Relaxed structures from a DFT study of P on Ir's site at the 1/2⟨110⟩ edge dislocation in Ir (Fm-3m)

They can include metastable forms and reference structures, such as a clean host or a free molecule. Learned potentials proposed many of the starting structures, and made any amorphous part.

The defect in the dipole's cell (Ir743P), relaxed in PBEsol with the first 498 atoms held:
744
Lattice="42.242 0 0 0.0701 26.5451 2.3458 0 0 9.383" pbc="T T T"
Ir 19.674 1.133 0.743
Ir 2.668 1.22 0.73
Ir 16.853 1.278 0.72
Ir 5.489 1.352 0.706
Ir 8.315 1.439 0.677
Ir 11.181 1.449 0.669
Ir 14.026 1.4 0.69
Ir 28.224 7.383 0.734
Ir 30.926 7.353 0.733
Ir 33.63 7.372 0.733
Ir 36.332 7.435 0.734
Ir 25.526 7.457 0.736
Ir 39.026 7.532 0.736
Ir 22.84 7.565 0.741
Ir 41.702 7.654 0.747
Ir 36.507 0.834 0.788
Ir 39.303 0.955 0.769
Ir 42.103 1.085 0.75
Ir 20.177 7.7 0.76
Ir 2.107 7.796 0.775
Ir 17.555 7.863 0.803
Ir 4.707 7.96 0.83
Ir 7.276 8.044 0.896
Ir 9.841 8.022 0.949
Ir 12.414 8.031 0.931
Ir 14.977 8.009 0.867
Ir 6.8 3.602 1.431
Ir 9.733 3.622 1.377
Ir 12.665 3.618 1.392
Ir 23.969 3.109 1.533
Ir 37.836 3.08 1.538
Ir 21.181 3.238 1.515
Ir 40.616 3.198 1.523
Ir 1.162 3.329 1.503
Ir 18.383 3.382 1.49
Ir 3.962 3.468 1.474
Ir 15.565 3.534 1.456
Ir 34.949 9.616 1.505
Ir 37.622 9.698 1.511
Ir 40.283 9.813 1.522
Ir 0.686 9.95 1.541
Ir 40.096 16.521 1.542
Ir 29.52 2.937 1.554
Ir 32.292 2.931 1.555
Ir 35.063 2.984 1.55
Ir 18.97 10.005 1.554
Ir 3.313 10.1 1.57
Ir 5.931 10.223 1.606
Ir 13.737 10.248 1.623
Ir 16.351 10.158 1.589
Ir 8.541 10.271 1.633
Ir 11.137 10.272 1.638
Ir 0.492 16.664 1.564
Ir 3.149 16.787 1.577
Ir 16.514 16.827 1.579
Ir 5.818 16.881 1.584
Ir 8.494 16.936 1.588
Ir 11.169 16.945 1.59
Ir 13.844 16.908 1.586
Ir 8.284 5.759 2.011
Ir 11.192 5.761 1.983
Ir 14.15 5.728 2.069
Ir 17.116 5.632 2.23
Ir 5.264 5.703 2.182
Ir 30.916 5.138 2.314
Ir 25.435 5.249 2.306
Ir 28.178 5.171 2.312
Ir 33.652 5.159 2.313
Ir 36.393 5.227 2.308
Ir 39.138 5.327 2.3
Ir 22.684 5.359 2.296
Ir 41.892 5.447 2.288
Ir 19.923 5.49 2.277
Ir 2.424 5.579 2.26
Ir 36.253 11.873 2.282
Ir 38.904 11.98 2.296
Ir 41.544 12.115 2.315
Ir 1.937 12.261 2.339
Ir 38.68 18.671 2.3
Ir 41.312 18.822 2.337
Ir 40.864 25.39 2.347
Ir 1.424 25.523 2.329
Ir 4.221 25.648 2.309
Ir 18.241 25.573 2.321
Ir 7.017 25.749 2.291
Ir 15.44 25.696 2.301
Ir 9.823 25.798 2.282
Ir 12.638 25.779 2.285
Ir 17.726 12.317 2.352
Ir 4.569 12.395 2.368
Ir 15.094 12.433 2.383
Ir 7.204 12.476 2.398
Ir 9.835 12.503 2.415
Ir 12.462 12.49 2.409
Ir 1.739 18.95 2.353
Ir 4.428 19.056 2.357
Ir 7.128 19.131 2.358
Ir 15.235 19.091 2.356
Ir 9.832 19.166 2.358
Ir 12.534 19.152 2.358
Ir 38.052 25.254 2.368
Ir 6.901 1.404 3.036
Ir 12.611 1.437 3.022
Ir 9.741 1.451 3.015
Ir 35.109 0.785 3.143
Ir 37.904 0.892 3.124
Ir 40.702 1.019 3.105
Ir 1.263 1.153 3.086
Ir 18.266 1.205 3.077
Ir 4.078 1.289 3.065
Ir 15.44 1.345 3.052
Ir 26.874 7.415 3.08
Ir 29.575 7.362 3.079
Ir 32.278 7.357 3.079
Ir 34.981 7.399 3.079
Ir 24.181 7.507 3.083
Ir 37.68 7.48 3.08
Ir 21.505 7.63 3.094
Ir 40.367 7.59 3.086
Ir 0.788 7.722 3.104
Ir 18.86 7.777 3.123
Ir 3.413 7.877 3.145
Ir 37.529 14.145 3.074
Ir 40.161 14.284 3.102
Ir 0.554 14.429 3.126
Ir 3.196 14.561 3.144
Ir 16.465 14.604 3.149
Ir 0.226 21.094 3.146
Ir 2.979 21.211 3.135
Ir 5.723 21.307 3.128
Ir 13.938 21.339 3.125
Ir 8.463 21.368 3.123
Ir 11.2 21.38 3.123
Ir 16.264 7.949 3.179
Ir 5.994 8.019 3.209
Ir 13.695 8.034 3.247
Ir 5.849 14.661 3.157
Ir 8.505 14.715 3.168
Ir 11.159 14.723 3.171
Ir 13.813 14.687 3.163
Ir 39.701 20.963 3.17
Ir 8.557 8.041 3.273
Ir 11.129 8.018 3.297
Ir 8.262 3.624 3.741
Ir 11.193 3.619 3.722
Ir 19.783 3.308 3.849
Ir 2.56 3.398 3.836
Ir 5.374 3.54 3.803
Ir 16.979 3.456 3.82
Ir 14.134 3.597 3.773
Ir 33.611 9.59 3.849
Ir 30.906 2.926 3.9
Ir 33.677 2.951 3.899
Ir 36.449 3.028 3.89
Ir 25.36 3.052 3.886
Ir 39.225 3.137 3.877
Ir 22.576 3.172 3.871
Ir 42.009 3.262 3.859
Ir 36.286 9.652 3.853
Ir 38.954 9.752 3.861
Ir 20.285 9.927 3.886
Ir 41.608 9.879 3.876
Ir 2.001 10.024 3.9
Ir 17.659 10.085 3.916
Ir 4.623 10.17 3.934
Ir 38.783 16.446 3.872
Ir 41.413 16.594 3.9
Ir 1.818 16.728 3.917
Ir 4.482 16.838 3.927
Ir 7.156 16.914 3.933
Ir 9.832 16.946 3.935
Ir 12.507 16.933 3.934
Ir 15.18 16.873 3.929
Ir 40.962 23.214 3.93
Ir 1.507 23.342 3.911
Ir 4.286 23.459 3.897
Ir 7.058 23.548 3.886
Ir 15.374 23.501 3.892
Ir 9.83 23.593 3.882
Ir 12.601 23.575 3.884
Ir 15.043 10.213 3.953
Ir 7.238 10.257 3.968
Ir 9.84 10.274 3.984
Ir 12.435 10.265 3.979
Ir 38.165 23.075 3.957
Ir 9.744 5.763 4.33
Ir 6.777 5.737 4.43
Ir 12.648 5.752 4.35
Ir 15.676 5.691 4.517
Ir 24.061 5.301 4.647
Ir 37.765 5.274 4.65
Ir 21.305 5.423 4.634
Ir 40.514 5.385 4.641
Ir 1.031 5.513 4.623
Ir 3.833 5.646 4.58
Ir 18.526 5.561 4.604
Ir 37.58 11.921 4.634
Ir 5.619 25.703 4.646
Ir 14.04 25.745 4.637
Ir 8.418 25.781 4.63
Ir 11.232 25.798 4.628
Ir 29.547 5.148 4.66
Ir 32.284 5.142 4.66
Ir 26.807 5.205 4.655
Ir 35.022 5.188 4.657
Ir 40.225 12.045 4.651
Ir 0.62 12.187 4.672
Ir 3.253 12.332 4.699
Ir 5.886 12.443 4.729
Ir 16.41 12.382 4.713
Ir 13.778 12.468 4.744
Ir 39.99 18.75 4.668
Ir 0.401 18.888 4.692
Ir 3.081 19.006 4.701
Ir 5.777 19.098 4.703
Ir 13.885 19.127 4.703
Ir 8.48 19.154 4.704
Ir 11.183 19.165 4.704
Ir 36.641 25.188 4.726
Ir 39.46 25.323 4.703
Ir 42.266 25.457 4.684
Ir 2.823 25.587 4.665
Ir 16.84 25.638 4.656
Ir 8.52 12.495 4.755
Ir 11.148 12.501 4.761
Ir 19.675 1.132 5.434
Ir 42.103 1.085 5.442
Ir 2.668 1.22 5.422
Ir 16.853 1.279 5.411
Ir 5.489 1.353 5.398
Ir 8.315 1.439 5.369
Ir 11.181 1.449 5.36
Ir 14.027 1.4 5.381
Ir 28.224 7.383 5.425
Ir 30.926 7.353 5.424
Ir 33.63 7.372 5.425
Ir 36.332 7.435 5.425
Ir 25.526 7.457 5.427
Ir 39.026 7.532 5.428
Ir 22.84 7.565 5.433
Ir 41.702 7.653 5.439
Ir 38.845 14.211 5.434
Ir 36.507 0.834 5.479
Ir 39.303 0.955 5.46
Ir 20.177 7.7 5.451
Ir 2.107 7.796 5.467
Ir 17.555 7.863 5.494
Ir 4.706 7.96 5.521
Ir 41.478 14.357 5.46
Ir 1.874 14.498 5.481
Ir 4.521 14.617 5.497
Ir 7.177 14.694 5.509
Ir 9.832 14.725 5.517
Ir 12.485 14.711 5.514
Ir 15.139 14.652 5.502
Ir 38.296 20.897 5.538
Ir 41.089 21.03 5.501
Ir 1.604 21.155 5.486
Ir 4.352 21.263 5.477
Ir 7.094 21.343 5.471
Ir 15.309 21.3 5.474
Ir 9.832 21.38 5.468
Ir 12.568 21.366 5.469
Ir 7.276 8.044 5.588
Ir 9.841 8.022 5.641
Ir 12.414 8.031 5.622
Ir 14.977 8.009 5.559
Ir 15.564 3.534 6.148
Ir 6.8 3.602 6.122
Ir 9.733 3.622 6.068
Ir 12.665 3.618 6.084
Ir 29.52 2.937 6.245
Ir 32.292 2.931 6.246
Ir 35.063 2.984 6.241
Ir 23.969 3.109 6.225
Ir 37.836 3.08 6.229
Ir 21.181 3.238 6.207
Ir 40.616 3.198 6.214
Ir 1.162 3.329 6.194
Ir 18.384 3.381 6.181
Ir 3.962 3.468 6.166
Ir 34.949 9.616 6.197
Ir 37.622 9.698 6.203
Ir 40.283 9.813 6.213
Ir 0.686 9.95 6.232
Ir 18.97 10.005 6.245
Ir 40.096 16.521 6.234
Ir 2.897 23.403 6.249
Ir 16.763 23.449 6.244
Ir 5.673 23.508 6.236
Ir 13.988 23.544 6.232
Ir 8.444 23.577 6.229
Ir 11.215 23.592 6.228
Ir 3.313 10.1 6.262
Ir 5.931 10.223 6.298
Ir 13.737 10.248 6.314
Ir 16.351 10.158 6.28
Ir 8.541 10.271 6.324
Ir 11.137 10.272 6.33
Ir 0.492 16.664 6.256
Ir 3.149 16.787 6.269
Ir 16.514 16.827 6.271
Ir 5.818 16.881 6.276
Ir 8.494 16.936 6.28
Ir 11.169 16.945 6.281
Ir 13.844 16.908 6.277
Ir 39.565 23.145 6.288
Ir 0.115 23.28 6.266
Ir 8.284 5.759 6.702
Ir 11.192 5.761 6.675
Ir 14.15 5.728 6.76
Ir 17.116 5.632 6.922
Ir 5.264 5.703 6.873
Ir 30.916 5.138 7.006
Ir 25.435 5.249 6.998
Ir 28.178 5.17 7.004
Ir 33.652 5.159 7.005
Ir 36.393 5.227 7
Ir 39.138 5.327 6.992
Ir 22.684 5.359 6.987
Ir 41.892 5.447 6.98
Ir 19.923 5.49 6.968
Ir 2.424 5.579 6.952
Ir 36.253 11.873 6.973
Ir 38.904 11.98 6.988
Ir 41.544 12.115 7.006
Ir 1.936 12.261 7.031
Ir 17.726 12.317 7.043
Ir 38.68 18.671 6.992
Ir 41.312 18.822 7.029
Ir 1.739 18.95 7.044
Ir 4.428 19.056 7.048
Ir 7.128 19.131 7.049
Ir 15.235 19.091 7.048
Ir 9.832 19.166 7.05
Ir 12.534 19.152 7.049
Ir 40.864 25.39 7.039
Ir 1.424 25.523 7.02
Ir 4.221 25.648 7.001
Ir 18.241 25.573 7.013
Ir 7.017 25.749 6.983
Ir 15.441 25.696 6.992
Ir 9.823 25.798 6.973
Ir 12.638 25.779 6.977
Ir 4.569 12.395 7.059
Ir 15.094 12.433 7.075
Ir 7.204 12.476 7.089
Ir 9.835 12.503 7.106
Ir 12.462 12.49 7.101
Ir 38.052 25.254 7.06
Ir 15.44 1.345 7.743
Ir 6.901 1.405 7.728
Ir 12.611 1.437 7.714
Ir 9.741 1.451 7.706
Ir 35.109 0.785 7.834
Ir 37.904 0.892 7.816
Ir 40.702 1.019 7.797
Ir 1.264 1.153 7.778
Ir 18.266 1.205 7.769
Ir 4.078 1.289 7.756
Ir 26.874 7.415 7.772
Ir 29.575 7.362 7.77
Ir 32.278 7.357 7.77
Ir 34.981 7.399 7.771
Ir 24.181 7.507 7.775
Ir 37.68 7.48 7.772
Ir 21.505 7.63 7.786
Ir 40.367 7.59 7.777
Ir 0.788 7.722 7.796
Ir 18.86 7.777 7.815
Ir 3.413 7.877 7.837
Ir 37.529 14.145 7.766
Ir 40.161 14.284 7.794
Ir 0.554 14.429 7.817
Ir 3.196 14.561 7.835
Ir 16.465 14.604 7.841
Ir 5.849 14.661 7.849
Ir 0.226 21.094 7.838
Ir 2.979 21.211 7.827
Ir 5.723 21.307 7.819
Ir 13.938 21.339 7.817
Ir 8.463 21.368 7.815
Ir 11.2 21.38 7.814
Ir 16.264 7.949 7.87
Ir 5.994 8.019 7.9
Ir 13.695 8.034 7.938
Ir 8.505 14.715 7.86
Ir 11.159 14.723 7.863
Ir 13.813 14.687 7.855
Ir 39.701 20.963 7.862
Ir 8.558 8.041 7.964
Ir 11.129 8.018 7.988
Ir 8.262 3.625 8.433
Ir 11.194 3.619 8.413
Ir 19.783 3.308 8.541
Ir 2.56 3.398 8.527
Ir 5.374 3.54 8.494
Ir 16.979 3.456 8.511
Ir 14.134 3.597 8.465
Ir 33.611 9.59 8.54
Ir 36.286 9.652 8.545
Ir 30.906 2.926 8.592
Ir 33.677 2.951 8.591
Ir 36.449 3.028 8.582
Ir 25.359 3.052 8.578
Ir 39.225 3.137 8.568
Ir 22.576 3.172 8.562
Ir 42.009 3.262 8.551
Ir 38.954 9.752 8.553
Ir 20.285 9.927 8.577
Ir 41.608 9.879 8.567
Ir 2.001 10.024 8.591
Ir 17.659 10.085 8.608
Ir 4.623 10.17 8.625
Ir 15.043 10.213 8.644
Ir 38.783 16.446 8.564
Ir 41.413 16.594 8.592
Ir 1.818 16.728 8.609
Ir 4.482 16.838 8.619
Ir 7.156 16.914 8.624
Ir 9.832 16.946 8.627
Ir 12.507 16.933 8.625
Ir 15.18 16.873 8.62
Ir 38.165 23.075 8.649
Ir 40.962 23.214 8.622
Ir 1.507 23.342 8.603
Ir 4.286 23.459 8.588
Ir 7.058 23.548 8.577
Ir 15.374 23.501 8.583
Ir 9.83 23.593 8.574
Ir 12.601 23.575 8.575
Ir 7.238 10.257 8.659
Ir 9.84 10.274 8.675
Ir 12.435 10.265 8.671
Ir 9.744 5.764 9.022
Ir 12.648 5.752 9.041
Ir 6.776 5.737 9.122
Ir 15.676 5.691 9.209
Ir 26.807 5.205 9.347
Ir 35.022 5.188 9.348
Ir 24.061 5.301 9.339
Ir 37.765 5.274 9.342
Ir 21.305 5.423 9.326
Ir 40.515 5.385 9.332
Ir 1.031 5.513 9.315
Ir 3.833 5.646 9.271
Ir 18.526 5.561 9.295
Ir 37.58 11.921 9.326
Ir 40.225 12.045 9.342
Ir 16.84 25.638 9.348
Ir 5.619 25.703 9.337
Ir 14.04 25.745 9.329
Ir 8.418 25.781 9.322
Ir 11.232 25.798 9.319
Ir 29.547 5.148 9.351
Ir 32.284 5.142 9.352
Ir 0.62 12.187 9.363
Ir 3.253 12.332 9.39
Ir 5.886 12.443 9.421
Ir 16.41 12.382 9.404
Ir 8.52 12.495 9.446
Ir 13.777 12.468 9.436
Ir 39.99 18.75 9.36
Ir 0.401 18.888 9.384
Ir 3.081 19.006 9.393
Ir 5.777 19.098 9.395
Ir 13.885 19.127 9.395
Ir 8.48 19.154 9.395
Ir 11.183 19.165 9.395
Ir 36.641 25.188 9.417
Ir 39.46 25.323 9.395
Ir 42.266 25.457 9.375
Ir 2.823 25.587 9.356
Ir 11.148 12.501 9.452
Ir 38.845 14.211 10.126
Ir 41.478 14.357 10.152
Ir 1.874 14.498 10.172
Ir 4.521 14.617 10.188
Ir 7.177 14.694 10.201
Ir 9.832 14.725 10.209
Ir 12.485 14.711 10.206
Ir 15.139 14.652 10.194
Ir 38.296 20.897 10.23
Ir 41.089 21.03 10.192
Ir 1.604 21.155 10.178
Ir 4.352 21.263 10.168
Ir 7.094 21.343 10.162
Ir 15.309 21.3 10.166
Ir 9.832 21.38 10.16
Ir 12.568 21.366 10.161
Ir 2.897 23.403 10.941
Ir 16.763 23.449 10.936
Ir 5.673 23.508 10.928
Ir 13.988 23.544 10.924
Ir 8.444 23.577 10.92
Ir 11.215 23.592 10.92
Ir 39.565 23.145 10.979
Ir 0.115 23.28 10.957
Ir 30.899 0.721 0.808
Ir 28.088 0.758 0.799
Ir 33.716 0.755 0.805
Ir 25.29 0.855 0.782
Ir 22.493 0.984 0.76
Ir 29.619 16.269 1.449
Ir 32.229 16.256 1.444
Ir 26.748 3 1.546
Ir 26.924 9.63 1.507
Ir 29.598 9.58 1.502
Ir 32.273 9.577 1.501
Ir 24.256 9.723 1.516
Ir 21.602 9.852 1.53
Ir 27.033 16.276 1.492
Ir 34.844 16.276 1.469
Ir 24.435 16.389 1.52
Ir 37.465 16.375 1.506
Ir 21.814 16.567 1.552
Ir 19.174 16.711 1.571
Ir 28.302 18.521 2.113
Ir 30.918 18.509 2.102
Ir 33.506 18.473 2.159
Ir 36.082 18.518 2.236
Ir 28.288 11.817 2.27
Ir 30.941 11.796 2.263
Ir 33.595 11.813 2.269
Ir 25.632 11.887 2.287
Ir 22.987 12.011 2.303
Ir 20.354 12.163 2.325
Ir 25.774 18.469 2.34
Ir 23.233 18.711 2.321
Ir 21.051 25.432 2.34
Ir 20.598 18.865 2.355
Ir 17.927 18.993 2.357
Ir 26.704 25.139 2.39
Ir 29.534 25.074 2.411
Ir 32.417 25.085 2.422
Ir 35.236 25.135 2.393
Ir 23.882 25.272 2.357
Ir 29.628 14.027 3.023
Ir 32.255 14.022 3.022
Ir 34.89 14.055 3.042
Ir 26.689 0.798 3.139
Ir 23.89 0.919 3.118
Ir 21.085 1.059 3.097
Ir 26.998 14.055 3.056
Ir 24.367 14.167 3.086
Ir 21.739 14.329 3.113
Ir 19.107 14.479 3.134
Ir 19.435 21.14 3.144
Ir 16.683 21.254 3.133
Ir 29.494 0.735 3.151
Ir 32.31 0.733 3.153
Ir 25.012 20.838 3.211
Ir 36.878 20.834 3.228
Ir 22.196 21 3.169
Ir 28.078 20.783 3.425
Ir 30.99 20.763 3.43
Ir 33.884 20.767 3.386
Ir 30.936 9.573 3.846
Ir 28.346 16.265 3.812
Ir 30.939 16.252 3.791
Ir 33.541 16.254 3.799
Ir 36.159 16.314 3.833
Ir 28.133 2.962 3.897
Ir 28.261 9.598 3.85
Ir 25.589 9.671 3.857
Ir 22.927 9.785 3.867
Ir 25.737 16.317 3.866
Ir 23.122 16.481 3.89
Ir 20.495 16.64 3.911
Ir 17.845 16.772 3.922
Ir 23.748 23.102 3.947
Ir 20.947 23.257 3.925
Ir 18.155 23.391 3.907
Ir 26.573 22.937 3.988
Ir 29.538 22.914 4.04
Ir 35.34 22.939 3.991
Ir 32.439 22.907 4.051
Ir 29.655 18.527 4.425
Ir 32.233 18.49 4.471
Ir 34.799 18.48 4.542
Ir 29.616 11.8 4.611
Ir 32.268 11.796 4.611
Ir 34.924 11.837 4.621
Ir 24.308 11.943 4.64
Ir 26.96 11.854 4.619
Ir 27.093 18.49 4.557
Ir 37.377 18.587 4.615
Ir 21.67 12.087 4.661
Ir 19.04 12.242 4.684
Ir 24.534 18.618 4.655
Ir 21.924 18.792 4.69
Ir 19.266 18.932 4.698
Ir 16.583 19.046 4.703
Ir 28.117 25.099 4.746
Ir 25.285 25.206 4.715
Ir 22.461 25.358 4.696
Ir 19.646 25.504 4.677
Ir 30.975 25.08 4.767
Ir 33.827 25.098 4.754
Ir 28.317 14.038 5.381
Ir 30.944 14.018 5.363
Ir 33.573 14.032 5.375
Ir 25.68 14.104 5.42
Ir 36.209 14.093 5.404
Ir 23.053 14.249 5.445
Ir 30.903 0.727 5.5
Ir 28.088 0.758 5.492
Ir 33.715 0.754 5.495
Ir 25.291 0.855 5.473
Ir 22.489 0.989 5.454
Ir 20.424 14.406 5.47
Ir 17.787 14.546 5.488
Ir 23.596 20.929 5.527
Ir 20.811 21.074 5.5
Ir 18.059 21.2 5.486
Ir 26.541 20.813 5.681
Ir 35.396 20.793 5.653
Ir 29.558 20.78 5.759
Ir 32.421 20.76 5.774
Ir 29.653 16.243 6.147
Ir 32.242 16.248 6.14
Ir 26.747 3 6.239
Ir 26.924 9.631 6.197
Ir 29.6 9.581 6.193
Ir 32.273 9.578 6.193
Ir 24.254 9.722 6.207
Ir 21.604 9.854 6.222
Ir 27.049 16.276 6.181
Ir 34.85 16.274 6.161
Ir 24.434 16.396 6.224
Ir 37.469 16.373 6.199
Ir 21.817 16.567 6.252
Ir 19.175 16.711 6.264
Ir 25.165 23.02 6.314
Ir 36.759 23.005 6.316
Ir 22.348 23.184 6.282
Ir 19.549 23.327 6.261
Ir 28.045 22.927 6.353
Ir 30.986 22.92 6.401
Ir 33.904 22.908 6.37
Ir 28.412 18.48 6.77
Ir 30.944 18.506 6.787
Ir 33.518 18.476 6.852
Ir 36.088 18.519 6.927
Ir 28.286 11.813 6.96
Ir 30.937 11.805 6.957
Ir 33.594 11.815 6.962
Ir 25.633 11.877 6.977
Ir 22.992 12.023 6.998
Ir 20.356 12.166 7.018
Ir 25.865 18.524 6.991
Ir 23.265 18.716 7.017
Ir 20.61 18.865 7.039
Ir 17.932 18.993 7.047
Ir 21.051 25.433 7.032
Ir 26.7 25.138 7.079
Ir 29.537 25.084 7.109
Ir 32.41 25.083 7.107
Ir 35.237 25.136 7.085
Ir 23.873 25.281 7.054
Ir 29.628 14.021 7.718
Ir 32.255 14.026 7.716
Ir 26.997 14.056 7.74
Ir 34.889 14.059 7.734
Ir 29.49 0.732 7.841
Ir 32.314 0.736 7.847
Ir 26.688 0.799 7.83
Ir 23.893 0.917 7.808
Ir 21.082 1.061 7.791
Ir 24.367 14.166 7.776
Ir 21.742 14.333 7.807
Ir 19.109 14.48 7.825
Ir 19.437 21.138 7.836
Ir 16.681 21.254 7.825
Ir 36.882 20.835 7.918
Ir 24.927 20.852 7.873
Ir 22.192 21 7.86
Ir 28.202 20.818 8.042
Ir 30.991 20.764 8.128
Ir 33.886 20.772 8.08
Ir 28.261 9.598 8.541
Ir 30.936 9.574 8.537
Ir 25.589 9.67 8.549
Ir 28.324 16.226 8.509
Ir 30.925 16.261 8.482
Ir 33.534 16.257 8.492
Ir 36.154 16.317 8.525
Ir 28.134 2.963 8.588
Ir 22.927 9.784 8.558
Ir 25.753 16.297 8.554
Ir 23.141 16.499 8.583
Ir 20.501 16.641 8.602
Ir 17.849 16.774 8.614
Ir 20.949 23.257 8.617
Ir 18.156 23.389 8.598
Ir 26.589 22.93 8.674
Ir 32.436 22.909 8.735
Ir 35.344 22.94 8.683
Ir 23.757 23.108 8.651
Ir 29.569 22.94 8.775
P 27.141 18.945 8.954
Ir 29.498 18.488 9.171
Ir 32.182 18.493 9.157
Ir 34.775 18.484 9.231
Ir 26.958 11.849 9.315
Ir 29.613 11.8 9.303
Ir 32.267 11.8 9.303
Ir 34.923 11.839 9.312
Ir 24.307 11.942 9.333
Ir 37.366 18.59 9.307
Ir 21.668 12.084 9.351
Ir 19.039 12.241 9.375
Ir 24.696 18.634 9.368
Ir 21.97 18.794 9.379
Ir 19.292 18.931 9.391
Ir 16.592 19.046 9.394
Ir 28.112 25.095 9.442
Ir 33.825 25.097 9.444
Ir 25.293 25.2 9.408
Ir 22.457 25.361 9.39
Ir 19.647 25.503 9.368
Ir 30.992 25.094 9.464
Ir 28.312 14.033 10.075
Ir 30.938 14.026 10.059
Ir 33.57 14.036 10.068
Ir 25.682 14.105 10.106
Ir 36.208 14.095 10.095
Ir 23.053 14.246 10.135
Ir 20.426 14.406 10.161
Ir 17.788 14.546 10.179
Ir 23.579 20.925 10.225
Ir 20.815 21.072 10.188
Ir 18.062 21.198 10.175
Ir 35.407 20.792 10.339
Ir 26.548 20.7 10.357
Ir 29.569 20.78 10.478
Ir 32.424 20.753 10.459
Ir 25.177 23.004 10.997
Ir 36.759 23.006 11.009
Ir 22.349 23.182 10.976
Ir 19.549 23.326 10.953
Ir 28.018 22.89 11.052
Ir 31.013 22.917 11.097
Ir 33.902 22.904 11.057
